Relaxed structures: amorphous Al52P27B21 oxide

A learned potential made each cell by melting and quenching, and DFT then relaxed it at 0 K.

A cell of the glass, with its volume free (Al19B7O64P10), relaxed in r2SCAN+rVV10:
100
Lattice="10.8217 0 0 0 10.8217 0 0 0 10.8217" pbc="T T T"
O 5.63 4.223 0.021
O 0.238 5.051 0.062
O 8.095 4.551 0.153
O 4.273 8.154 0.34
O 10.58 8.184 0.478
O 2.186 9.493 0.521
Al 0.786 1.617 0.635
O 8.037 0.39 0.725
Al 5.17 0.718 0.838
Al 9.68 4.231 0.849
O 8.122 8.832 0.901
B 7.46 9.986 0.895
O 10.099 2.527 0.976
B 5.218 3.298 0.975
O 6.051 10.01 1.081
Al 0.52 9.559 1.227
O 5.873 2.224 1.377
O 3.952 3.654 1.52
Al 9.19 1.179 1.712
O 2.043 1.983 1.869
Al 4.857 8.822 1.912
O 10.739 0.271 2.039
O 4.08 10.76 2.179
O 9.609 4.898 2.419
P 3 2.936 2.513
O 0.701 6.453 2.796
O 3.511 8.181 2.94
O 0.93 9.08 2.914
O 9.163 7.272 2.976
O 5.955 7.869 2.999
O 8.475 1.808 3.148
O 2.29 3.971 3.308
P 10.088 6.091 3.258
O 3.904 2.052 3.472
Al 1.862 7.647 3.485
P 3.709 0.458 3.595
Al 7.671 7.913 3.668
Al 0.564 10.594 3.816
O 2.313 0.215 4.047
Al 4.547 7.144 4.02
O 2.987 6.104 4.071
O 8.068 9.591 4.073
O 10.616 1.28 4.355
B 2.269 4.976 4.379
P 9.19 1.78 4.508
O 4.758 10.799 4.544
O 10.109 5.678 4.705
O 7.503 6.711 4.922
O 9.276 3.181 5.068
O 5.316 5.863 5.079
B 7.732 10.345 5.153
B 6.72 5.683 5.284
O 1.638 7.891 5.268
O 8.34 0.798 5.371
O 1.503 4.649 5.391
O 0.124 9.858 5.433
O 4.474 8.093 5.578
Al 10.625 4.255 5.767
O 7.015 4.557 5.947
Al 5.126 9.69 5.884
P 0.714 8.681 6.146
O 6.801 9.951 6.064
Al 4.64 6.627 6.609
O 10.506 7.827 6.835
O 0.246 2.803 6.904
O 9.608 4.971 7.125
O 4.004 10.224 7.107
Al 8.034 4.054 7.204
O 3.675 5.497 7.354
O 1.628 9.251 7.363
O 8.617 2.411 7.519
O 7.778 6.637 7.698
Al 9.549 6.626 7.653
P 10.073 2.323 7.943
B 2.967 4.577 8.042
O 5.487 7.44 7.965
P 2.814 10.047 7.988
O 10.425 0.878 8.308
O 3.466 3.322 8.322
O 2.331 0.544 8.482
O 1.722 4.963 8.53
O 7.042 4.099 8.728
P 6.805 7.268 8.676
O 3.29 9.086 9.129
O 10.183 3.204 9.209
O 9.648 9.697 9.19
Al 3.112 1.954 9.304
O 7.381 8.465 9.337
O 9.822 6.938 9.362
B 10.367 10.78 9.361
Al 0.883 3.968 9.613
O 6.571 6.229 9.899
P 6.893 4.702 10.082
Al 9.053 8.444 10.241
O 4.249 1.169 10.319
O 1.712 2.559 10.251
O 2.1 7.212 10.265
O 0.28 0.173 10.519
Al 0.388 6.776 10.473
P 2.928 8.454 10.542

A cell of the glass, with its volume free (Al18B8O64P10), relaxed in r2SCAN+rVV10:
100
Lattice="10.5883 0 0 0 10.5883 0 0 0 10.5883" pbc="T T T"
O 1.919 5.757 0.088
P 5.012 6.783 0.137
Al 8.762 9.683 0.15
Al 0.229 5.36 0.511
O 10.187 7.009 0.457
Al 2.092 7.514 0.462
O 3.854 7.707 0.491
B 4.017 2.034 0.719
B 8.901 7.042 0.879
O 4.072 3.373 0.972
B 0.333 0.562 1.08
O 8.162 5.947 1.055
O 8.298 8.31 1.176
O 9.666 10.53 1.291
O 5.44 6 1.443
O 4.795 1.176 1.471
O 0.277 1.902 1.544
O 5.951 9.69 1.803
O 1.401 10.311 1.852
B 5.083 0.07 2.129
Al 4.709 4.374 2.186
O 0.222 4.962 2.201
O 1.707 7.884 2.17
B 9.846 1.908 2.501
O 8.685 2.536 2.46
Al 7.194 5.646 2.46
Al 7.203 8.782 2.505
P 1.272 9.17 2.836
O 6.308 4.151 2.886
O 6.941 7.246 3.33
O 3.476 4.542 3.41
O 4.391 10.388 3.36
P 10.104 4.89 3.526
O 8.589 4.991 3.457
O 10.531 9.023 3.558
O 10.232 1.226 3.748
O 2.417 1.412 3.711
O 6.539 1.394 3.715
Al 7.448 2.951 3.68
O 7.877 9.964 3.704
O 2.264 9.505 4.059
P 3.178 0.214 4.164
B 6.981 0.345 4.348
O 0.009 3.696 4.286
O 10.492 6.222 4.296
Al 9.573 10.282 4.328
Al 1.01 2.23 4.643
P 3.113 4.541 4.902
Al 7.029 7.281 5.106
O 2.429 5.87 5.19
O 7.881 3.127 5.324
O 2.277 3.345 5.322
O 8.732 7.692 5.329
O 3.639 0.307 5.625
O 5.591 8.214 5.614
O 6.736 0.025 5.68
O 4.404 4.446 5.705
P 9.864 6.727 5.684
O 6.945 5.717 5.79
O 0.863 1.02 5.964
O 9.157 10.27 6.032
O 0.418 7.503 6.304
O 9.41 5.532 6.463
O 3.196 8.238 6.464
Al 8.036 4.241 6.606
Al 2.047 6.874 6.581
Al 5.542 5.272 6.669
B 3.76 1.139 6.763
P 4.66 8.106 6.845
P 7.834 10.364 6.773
B 1.354 0.579 7.091
O 4.812 1.792 7.127
O 4.919 6.711 7.424
O 7.52 9.068 7.548
O 2.592 1.118 7.597
O 7.776 0.959 7.689
O 6.362 4.129 7.661
O 9.083 3.487 7.879
O 0.867 10.138 7.88
O 2.167 6.023 8.02
O 4.964 9.13 7.961
Al 5.221 2.98 8.384
O 0.699 2.617 8.739
O 3.474 3.575 8.719
Al 6.411 9.002 8.983
Al 2.374 2.216 9.077
P 9.854 3.088 9.103
Al 2.954 5.203 9.254
Al 7.468 1.362 9.378
O 9.8 9.23 9.408
P 0.648 9.73 9.362
O 6.048 2.219 9.657
O 9.066 1.97 9.814
O 4.565 5.7 9.774
O 1.629 8.653 9.778
O 7.283 10.23 9.956
O 10.045 4.262 10.052
O 6.141 7.627 10.104
O 0.805 0.404 10.22
O 3.173 1.498 10.398

A cell of the glass, with its volume free (Al19B8O63P9), relaxed in r2SCAN+rVV10:
99
Lattice="10.7934 0 0 0 10.7934 0 0 0 10.7934" pbc="T T T"
O 7.432 2.721 0.136
O 1.65 3.879 0.105
Al 4.631 5.465 0.074
O 2.664 5.927 0.109
Al 2.104 8.076 0.125
O 10.599 5.594 0.281
O 5.334 3.901 0.406
O 1.617 9.798 0.37
O 1.658 1.47 0.594
B 6.079 2.855 0.592
P 2.491 0.226 0.717
O 8.378 6.131 0.78
Al 9.037 10.724 0.886
B 1.976 4.901 0.953
B 9.469 5.299 1.037
O 4.879 9 1.073
Al 8.524 7.818 1.347
O 9.681 9.162 1.296
O 5.572 1.75 1.351
Al 5.644 7.537 1.431
Al 8.938 2.732 1.465
O 7.378 10.774 1.538
O 9.769 1.175 1.925
O 9.426 4.313 1.919
O 4.557 6.214 1.875
O 2.263 7.883 1.952
O 2.882 0.038 2.192
P 6.619 1.11 2.297
O 1.978 5.042 2.263
O 7.068 8.112 2.365
O 7.547 2.275 2.653
Al 3.006 6.404 2.676
B 9.985 9.009 2.772
O 9.784 7.559 2.941
Al 2.087 9.428 2.879
O 0.362 9.76 3.136
Al 7.167 9.597 3.425
O 6.093 0.3 3.466
O 8.941 9.808 3.461
Al 10.038 0.468 3.617
O 3.138 6.647 4.406
O 0.633 1.216 4.502
O 2.79 9.105 4.464
Al 10.164 6.928 4.605
O 8.841 1.205 4.736
O 8.701 3.593 4.814
B 8.213 2.327 5.016
O 0.911 7.598 4.974
O 10.327 5.264 5.067
P 2.408 7.777 5.148
O 6.979 9.183 5.12
B 9.9 4.033 5.26
O 9.103 7.883 5.644
O 6.986 2.343 5.762
P 0.488 1.638 5.935
O 10.66 3.054 6.064
O 6.898 6.975 6.124
P 7.73 8.308 6.097
O 1.84 1.73 6.644
O 2.762 7.783 6.613
O 10.561 0.491 6.743
O 5.224 5.397 6.663
O 3.161 3.627 6.863
P 6.76 1.989 7.225
O 6.379 0.508 7.285
P 5.93 6.569 7.32
B 2.261 2.829 7.401
O 7.694 8.885 7.49
Al 4.573 4.167 7.658
O 4.266 10.256 7.704
O 5.085 7.699 7.768
O 5.663 2.812 7.854
Al 3.184 8.881 7.908
O 1.553 9.809 7.89
O 8.063 2.218 8.008
P 0.263 10.53 8.149
B 5.516 10.487 8.064
O 6.877 6.004 8.39
O 9.899 9.622 8.451
O 1.769 3.068 8.668
O 0.849 5.58 8.784
O 0.367 0.905 9.103
O 9.313 6.436 9.111
Al 8.146 9.558 9.085
O 4.012 4.855 9.173
O 6.072 10.029 9.253
Al 2.259 4.71 9.403
O 3.348 8.459 9.65
Al 8.513 2.011 9.673
P 10.701 6.374 9.685
Al 7.602 6.649 9.87
O 8.544 0.286 10.025
Al 0.828 2.349 10.139
O 0.577 7.675 10.079
Al 4.638 9.599 10.302
O 7.975 8.337 10.37
O 9.88 2.696 10.522
O 3.693 0.296 10.56
O 5.98 6.63 10.705

A cell of the glass, with its volume free (Al19B7O64P10), relaxed in r2SCAN+rVV10:
100
Lattice="11.0944 0 0 0 11.0944 0 0 0 11.0944" pbc="T T T"
O 9.3 0.123 0.111
O 7.246 5.267 0.225
P 10.753 3.587 0.294
O 1.989 6.874 0.345
P 1.8 8.435 0.429
Al 4.821 8.702 0.671
Al 5.588 1.96 0.754
O 7.284 2.11 0.878
P 7.329 6.75 0.87
O 5.917 7.282 0.927
O 3.063 9.042 0.992
O 10.71 4.949 1.112
Al 8.793 1.43 1.166
O 10.224 2.506 1.226
O 0.625 8.649 1.357
O 4.696 3.213 1.664
O 5.126 0.642 1.838
O 7.86 6.5 2.28
B 0.095 5.204 2.393
O 5.286 9.305 2.41
O 8.76 0.561 2.669
Al 0.022 8.27 2.943
P 5.051 10.697 2.885
O 10.816 6.434 3.018
O 9.737 9.378 3.002
P 4.84 3.66 3.095
O 0.77 4.324 3.133
O 5.97 4.654 3.178
O 3.528 4.241 3.6
P 9.471 10.734 3.613
Al 7.286 5.615 3.711
O 3.821 10.858 3.75
O 6.337 11.092 3.923
O 5.164 2.462 4.049
O 10.701 0.291 4.183
Al 1.989 3.738 4.229
O 8.963 4.875 4.186
O 7.984 2.74 4.269
O 0.916 8.372 4.368
B 9.023 3.521 4.547
Al 6.65 1.746 4.599
O 1.996 2.014 4.675
Al 10.175 6.121 4.69
B 7.137 10.142 4.684
O 8.469 10.551 4.814
Al 3.136 0.644 5.075
O 10.185 3.104 5.161
O 6.877 6.323 5.175
O 6.658 9.07 5.213
O 9.379 7.541 5.259
Al 0.603 1.06 5.384
O 1.776 4.59 5.747
O 1.75 10.85 5.696
Al 7.605 7.705 5.8
Al 1.495 9.108 5.79
O 4.293 0.675 6.333
O 6.682 1.296 6.281
O 3.027 8.481 6.281
O 10.929 5.973 6.384
B 10.124 2.684 6.534
O 10.969 1.673 6.82
P 1.214 5.352 6.918
B 3.261 7.363 6.944
Al 10.026 7.666 7.032
O 0.321 8.828 7.114
P 5.513 0.924 7.206
O 9.277 3.328 7.341
O 2.073 6.546 7.287
O 4.405 6.927 7.44
O 8.298 7.962 7.372
O 5.853 10.781 8.003
O 5.237 2.132 8.087
O 0.963 4.495 8.135
O 3.075 2.718 8.848
O 10.129 7.681 8.91
Al 0.192 8.991 8.912
O 8.735 1.181 9.038
Al 8.857 2.919 8.956
O 8.102 5.848 9.033
Al 5.11 6.924 8.984
O 6.444 8.033 9.094
B 4.299 2.275 9.183
Al 8.289 7.668 9.192
O 10.521 10.532 9.162
O 5.662 5.319 9.387
Al 6.336 9.774 9.357
O 8.143 9.877 9.434
O 7.311 3.525 9.481
Al 2.027 3.905 9.487
P 7.089 4.987 9.745
P 9.187 10.99 9.713
O 2.927 5.291 9.949
O 1.47 8.917 10.106
O 9.854 3.715 10.178
O 4.012 7.376 10.313
O 4.749 1.931 10.376
B 3.005 6.457 10.55
O 5.448 9.943 10.772
O 1.077 3.364 10.896
O 8.263 7.558 11.093

A cell of the glass, with its volume free (Al18B8O64P10), relaxed in r2SCAN+rVV10:
100
Lattice="10.9227 0 0 0 10.9227 0 0 0 10.9227" pbc="T T T"
P 8.631 7.352 0.266
O 0.996 10.832 0.269
O 9.931 8.027 0.604
Al 6.261 1.724 0.725
O 5.145 3.079 0.702
O 2.853 1.827 0.83
B 0.106 4.704 1.029
O 5.747 0.24 1.384
O 6.279 5.428 1.475
O 3.387 4.508 1.567
O 10.685 5.826 1.625
O 7.886 7.164 1.624
P 1.176 10.276 1.645
O 0.727 3.668 1.674
O 1.203 8.81 1.781
O 7.608 2.152 1.894
Al 5.111 4.316 2.041
B 2.757 1.311 2.072
B 6.784 6.5 2.059
Al 10.891 7.504 2.205
O 2.463 10.898 2.298
B 6.217 10.308 2.356
O 10.915 0.037 2.472
Al 2.155 3.853 2.6
O 7.569 10.136 2.591
O 2.712 2.18 3.161
O 6.232 7.042 3.222
O 5.327 9.646 3.152
P 7.433 2.714 3.278
O 5.911 3.149 3.334
O 9.843 8.236 3.346
O 8.324 3.954 3.497
O 1.252 6.896 3.469
O 10.389 2.192 3.599
Al 8.749 9.461 3.628
P 10.695 0.721 3.891
O 4.859 5.174 3.872
O 2.096 4.625 4.144
B 5.29 6.462 4.077
Al 9.884 3.746 4.304
O 7.563 1.853 4.543
P 1.217 5.846 4.53
Al 5.806 8.749 4.529
O 9.551 10.854 4.478
O 1.04 0.652 4.693
O 10.733 5.202 4.698
Al 5.251 3.795 4.931
Al 2.523 1.66 4.962
O 7.669 8.62 4.989
O 4.966 7.267 5.084
O 3.948 2.809 5.41
O 3.465 0.326 5.548
O 1.719 6.366 5.876
O 5.496 9.833 5.886
O 9.577 3.114 5.953
O 7.773 6.281 5.978
O 6.59 3.88 6.101
Al 7.882 2.6 6.176
P 8.114 7.736 6.187
O 9.667 7.962 6.344
O 3.21 8.945 6.326
O 1.672 2.608 6.365
P 4.105 10.164 6.378
Al 0.045 2.786 7.045
Al 3.266 3.085 7.027
Al 2.399 7.572 6.958
O 3.732 4.708 7.269
Al 7.101 5.188 7.272
O 7.425 8.18 7.457
O 0.932 8.386 7.538
O 7.54 1.661 7.577
O 10.422 1.319 7.81
P 10.436 7.996 7.791
O 4.279 10.657 7.829
O 5.718 5.885 8.091
O 3.994 2.073 8.203
O 8.368 4.52 8.189
O 10.327 6.607 8.341
O 3.393 6.895 8.26
B 3.576 0.797 8.439
O 0.149 3.927 8.401
P 4.239 5.625 8.398
O 9.689 9.057 8.58
O 7.089 10.508 8.81
P 7.508 1.025 8.95
Al 7.944 9.029 8.895
B 10.134 1.425 9.097
O 2.522 0.491 9.179
Al 9.669 5.166 9.168
O 8.922 1.032 9.629
B 0.619 3.505 9.711
O 4.088 4.973 9.76
O 6.626 1.754 9.924
O 0.074 2.06 10.004
O 2.02 3.256 9.972
Al 1.715 1.363 10.413
O 8.722 6.044 10.429
O 7.687 8.286 10.403
O 10.817 4.486 10.543
Al 3.561 3.654 10.87

A cell of the glass, with its volume free (Al19B7O64P10), relaxed in r2SCAN+rVV10:
100
Lattice="10.8437 0 0 0 10.8437 0 0 0 10.8437" pbc="T T T"
B 10.054 8.664 0.124
O 1.351 5.677 0.294
B 1.45 1.479 0.432
Al 9.96 3.163 0.356
O 10.646 9.492 0.971
O 4.82 3.31 1.099
O 9.222 1.813 1.175
O 6.737 1.466 1.259
O 4.396 9.372 1.272
O 7.102 6.785 1.455
O 10.632 4.232 1.573
P 0.712 5.438 1.637
O 1.039 1.231 1.726
P 8.082 1.226 1.95
O 10.725 6.754 1.906
O 7.255 4.348 1.968
Al 6.184 2.947 2.146
O 8.41 10.637 2.321
P 7.38 5.744 2.529
Al 9.924 9.768 2.529
B 1.452 0.329 2.648
B 9.681 7.035 2.77
O 1.621 5.347 2.859
Al 4.092 9.783 2.913
O 8.836 5.948 3.045
O 2.687 10.788 2.981
O 7.82 2.063 3.25
O 9.462 8.251 3.225
O 0.383 10.596 3.426
O 5.611 10.374 3.582
O 5.406 3.043 3.704
O 6.474 5.913 3.725
O 2.928 3.233 4.062
O 3.808 8.476 4.134
O 0.417 3.446 4.503
Al 1.8 4.621 4.483
P 4.236 2.748 4.593
O 6.75 8.434 4.63
O 1.389 8.54 4.807
P 6.364 9.877 4.83
Al 8.079 1.602 4.932
O 4.224 1.313 4.998
O 9.787 1.531 5.082
Al 1.033 10.348 5.13
O 7.555 10.794 5.074
O 3.301 5.458 5.231
Al 6.61 6.811 5.239
P 2.824 8.558 5.299
O 1.35 1.27 5.417
P 0.208 2.274 5.426
B 4.484 5.053 5.75
O 2.812 10.054 5.888
O 7.506 2.803 5.99
O 4.542 3.565 5.974
O 1.064 5.371 6.087
O 5.472 5.836 6.119
O 5.485 9.925 6.089
Al 4.219 0.225 6.348
O 8.004 6.822 6.263
O 10.691 10.102 6.374
O 9.043 4.634 6.479
O 3.137 7.666 6.471
B 7.833 3.798 6.803
B 8.881 6.024 6.788
O 0.093 2.85 6.889
Al 2.498 6.054 6.935
Al 10.778 4.692 7.27
O 4.443 1.252 7.683
O 9.861 6.356 7.724
Al 3.809 3.005 7.766
O 7.187 4.184 7.89
O 3.18 4.66 7.868
P 10.676 10.118 7.891
O 9.486 9.228 8.292
O 10.596 0.7 8.439
O 2.377 2.072 8.396
O 1.167 9.508 8.41
Al 0.674 2.29 8.643
O 1.854 6.623 8.555
O 0.648 4.173 8.817
Al 9.324 7.578 8.982
Al 3.65 1.101 9.393
Al 1.606 8.126 9.394
O 4.606 2.782 9.502
Al 7.57 4.774 9.472
Al 2.053 5.104 9.501
O 7.876 6.57 9.47
O 4.502 10.414 9.779
O 8.896 3.917 10.111
O 10.788 7.838 10.08
O 3.104 8.406 10.244
O 5.99 4.741 10.263
O 5.645 8.281 10.31
O 0.539 2.249 10.505
O 3.502 4.775 10.469
P 4.74 3.931 10.566
P 4.401 9.141 10.61
O 8.691 8.521 10.745
O 2.601 1.022 10.801
Al 7.178 7.591 10.761
